Relaxed surfaces of Tc5Ge3 (I4/mcm)

Miller indices refer to the conventional cell with roughly a = 9.7 Å, c = 5.0 Å. A slab's termination, or an adsorbate's site, needn't be the most stable one. Unless it was free, the lattice is the bulk crystal's, which may come from another functional.

A (101) slab (18 Ge and 30 Tc atoms), relaxed in r2SCAN:
48
Lattice="7.2258 0 0 0.8317 7.1778 0 0 0 26.8892" pbc="T T F"
Ge 2.108 1.651 7.61
Ge 5.635 0.707 7.69
Ge 3.844 5.443 7.669
Tc 1.564 4.221 7.813
Tc 6.364 5.354 7.98
Tc 4.3 2.955 8.158
Tc 1.654 6.681 8.254
Tc 6.956 2.646 8.724
Tc 3.578 0.159 9.49
Tc 5.158 4.762 10.02
Ge 1.323 1.146 10.072
Ge 0.558 4.763 10.067
Tc 2.651 3.36 10.188
Tc 6.988 7.151 10.225
Ge 4.854 2.112 10.515
Tc 2.659 5.829 10.934
Tc 7.087 2.757 11.49
Ge 4.873 6.514 11.999
Tc 2.806 1.533 12.215
Ge 0.408 0.376 12.307
Tc 4.439 3.949 12.333
Tc 7.091 5.391 12.555
Ge 1.804 3.796 12.825
Tc 5.29 1.191 13.195
Tc 2.768 5.986 13.694
Ge 6.253 3.382 14.064
Tc 0.966 1.787 14.334
Tc 3.618 3.229 14.556
Ge 7.65 6.801 14.583
Tc 5.252 5.645 14.674
Ge 3.185 0.664 14.89
Tc 0.971 4.421 15.399
Tc 5.399 1.349 15.955
Ge 3.203 5.065 16.375
Tc 1.069 0.027 16.664
Tc 5.407 3.818 16.701
Ge 7.499 2.415 16.822
Ge 6.734 6.032 16.817
Tc 2.9 2.416 16.869
Tc 4.48 7.019 17.399
Tc 1.101 4.532 18.165
Tc 6.404 0.497 18.636
Tc 3.757 4.223 18.732
Tc 1.694 1.823 18.91
Tc 6.494 2.957 19.076
Ge 4.213 1.735 19.22
Ge 2.422 6.47 19.199
Ge 5.95 5.527 19.279

A (321) slab (30 Ge and 50 Tc atoms), relaxed in r2SCAN:
80
Lattice="7.2258 0 0 3.0675 13.3846 0 0 0 25.447" pbc="T T F"
Ge 8.364 10.717 6.766
Ge 3.15 3.926 7.289
Ge 6.247 6.211 7.382
Ge 4.794 13.32 7.603
Ge 4.759 8.238 7.693
Tc 7.26 8.638 7.806
Tc 5.962 10.697 7.924
Tc 7.518 12.736 7.986
Ge 5.978 1.554 8.065
Tc 0.947 2.726 8.059
Tc 2.668 9.437 8.168
Tc 8.449 5.357 8.341
Tc 9.87 12.076 8.498
Tc 3.533 1.565 8.582
Tc 5.341 4.158 8.564
Tc 3.588 6.229 8.674
Ge 8.782 7.709 9.521
Ge 4.376 10.248 9.74
Tc 0.83 1.322 9.873
Tc 2.941 3.618 9.89
Tc 5.752 12.581 9.917
Tc 6.463 6.836 9.961
Ge 7.276 4.145 10.156
Tc 6.886 9.665 10.234
Tc 8.341 13.371 10.317
Tc 5.392 2.498 10.711
Tc 3.655 8.087 10.849
Tc 9.005 10.203 10.753
Ge 4.549 5.486 10.85
Ge 3.441 12.29 10.92
Tc 1.916 5.622 10.998
Ge 3.1 1.52 11.239
Ge 7.034 11.919 11.943
Tc 1.066 3.007 12.134
Ge 6.81 0.91 12.247
Tc 8.345 7.73 12.178
Ge 5.754 8.026 12.225
Tc 4.905 10.549 12.242
Tc 6.531 5.509 12.479
Tc 3.71 3.96 12.656
Tc 1.853 0.013 12.791
Tc 9.325 11.849 12.968
Ge 5.978 3.063 13.2
Tc 3.725 6.809 13.205
Ge 2.876 9.331 13.222
Tc 4.496 0.966 13.313
Tc 7.51 9.628 13.269
Ge 1.596 5.439 13.504
Ge 2.463 2.453 14.208
Tc 6.714 11.736 14.449
Ge 5.189 5.068 14.527
Tc 4.975 9.271 14.598
Ge 4.081 11.872 14.597
Tc 7.396 1.475 14.736
Tc 6.85 7.155 14.694
Tc 7.515 3.987 15.13
Tc 8.969 7.693 15.213
Ge 8.58 13.213 15.291
Tc 2.878 4.777 15.53
Tc 9.393 10.522 15.486
Tc 2.622 0.355 15.557
Tc 4.732 2.651 15.574
Ge 4.254 7.11 15.707
Ge 7.073 9.649 15.926
Tc 5.042 11.129 16.773
Tc 2.03 2.408 16.865
Tc 5.986 5.282 16.949
Tc 3.289 13.199 16.883
Tc 7.407 12 17.106
Tc 5.962 7.921 17.279
Tc 4.616 1.247 17.388
Ge 6.81 2.42 17.382
Tc 1.112 4.621 17.461
Tc 2.668 6.66 17.523
Tc 8.595 8.72 17.641
Ge 3.836 4.038 17.844
Ge 3.871 9.12 17.754
Ge 9.609 11.147 18.065
Ge 2.413 0.047 18.158
Ge 7.492 6.64 18.681

A (100) slab (18 Ge and 30 Tc atoms), relaxed in r2SCAN:
48
Lattice="4.9028 0 0 0 9.6128 0 0 0 29.3041" pbc="T T F"
Tc 2.451 0.797 7.776
Tc 0 8.816 7.776
Ge 0 1.725 8.037
Ge 2.451 7.888 8.037
Tc 2.451 2.604 9.239
Tc 0 7.009 9.239
Ge 1.226 4.806 9.598
Ge 3.677 4.806 9.598
Tc 1.226 0 9.978
Tc 3.677 0 9.978
Tc 0 2.625 10.472
Tc 2.451 6.988 10.472
Ge 2.451 1.633 11.573
Ge 0 7.98 11.573
Tc 2.451 4.151 11.925
Tc 0 5.461 11.925
Tc 0 0.821 12.481
Tc 2.451 8.792 12.481
Ge 0 3.215 13.002
Ge 2.451 6.398 13.002
Tc 2.451 2.228 13.926
Tc 0 7.385 13.926
Ge 1.226 0 14.652
Ge 3.677 0 14.652
Tc 1.226 4.806 14.652
Tc 3.677 4.806 14.652
Tc 0 2.228 15.378
Tc 2.451 7.385 15.378
Ge 2.451 3.215 16.302
Ge 0 6.398 16.302
Tc 2.451 0.821 16.823
Tc 0 8.792 16.823
Tc 0 4.151 17.379
Tc 2.451 5.461 17.379
Ge 0 1.633 17.731
Ge 2.451 7.98 17.731
Tc 2.451 2.625 18.832
Tc 0 6.988 18.832
Tc 1.226 0 19.326
Tc 3.677 0 19.326
Ge 1.226 4.806 19.706
Ge 3.677 4.806 19.706
Tc 0 2.604 20.066
Tc 2.451 7.009 20.066
Ge 2.451 1.725 21.267
Ge 0 7.888 21.267
Tc 0 0.797 21.528
Tc 2.451 8.816 21.528

A (110) slab (24 Ge and 40 Tc atoms), relaxed in r2SCAN:
64
Lattice="4.9028 0 0 0 13.5945 0 0 0 28.0345" pbc="T T F"
Ge 1.226 0 7.456
Ge 1.226 6.797 7.456
Ge 4.735 3.399 8.153
Ge 2.619 10.196 8.153
Tc 2.342 2.102 8.458
Tc 2.342 4.695 8.458
Tc 0.109 8.9 8.458
Tc 0.109 11.492 8.458
Tc 4.714 1.125 9.24
Tc 4.714 5.672 9.24
Tc 2.64 7.922 9.24
Tc 2.64 12.47 9.24
Tc 1.156 3.399 10.589
Tc 1.296 10.196 10.589
Ge 2.397 1.077 10.653
Tc 3.654 3.399 10.749
Ge 2.397 5.72 10.653
Ge 0.055 7.874 10.653
Tc 3.701 10.196 10.749
Ge 0.055 12.517 10.653
Tc 4.9 1.02 11.895
Tc 4.9 5.777 11.895
Tc 2.454 7.818 11.895
Tc 2.454 12.574 11.895
Tc 2.374 2.018 13.016
Ge 0.021 3.399 12.956
Tc 2.374 4.78 13.016
Tc 0.078 8.815 13.016
Ge 2.431 10.196 12.956
Tc 0.078 11.577 13.016
Ge 3.677 0 13.965
Ge 3.677 6.797 13.965
Ge 1.226 0 14.069
Ge 1.226 6.797 14.069
Tc 4.825 2.018 15.019
Tc 4.825 4.78 15.019
Tc 2.529 8.815 15.019
Tc 2.529 11.577 15.019
Ge 2.472 3.399 15.078
Ge 4.882 10.196 15.078
Tc 2.449 1.02 16.139
Tc 2.449 5.777 16.139
Tc 0.002 7.818 16.139
Tc 0.002 12.574 16.139
Tc 1.202 3.399 17.285
Tc 1.249 10.196 17.285
Ge 4.848 1.077 17.381
Tc 3.607 3.399 17.446
Ge 4.848 5.72 17.381
Ge 2.506 7.874 17.381
Tc 3.747 10.196 17.446
Ge 2.506 12.517 17.381
Tc 2.262 1.125 18.794
Tc 2.262 5.672 18.794
Tc 0.189 7.922 18.794
Tc 0.189 12.47 18.794
Tc 4.794 2.102 19.576
Tc 4.794 4.695 19.576
Tc 2.561 8.9 19.576
Tc 2.561 11.492 19.576
Ge 2.283 3.399 19.882
Ge 0.168 10.196 19.882
Ge 3.677 0 20.579
Ge 3.677 6.797 20.579
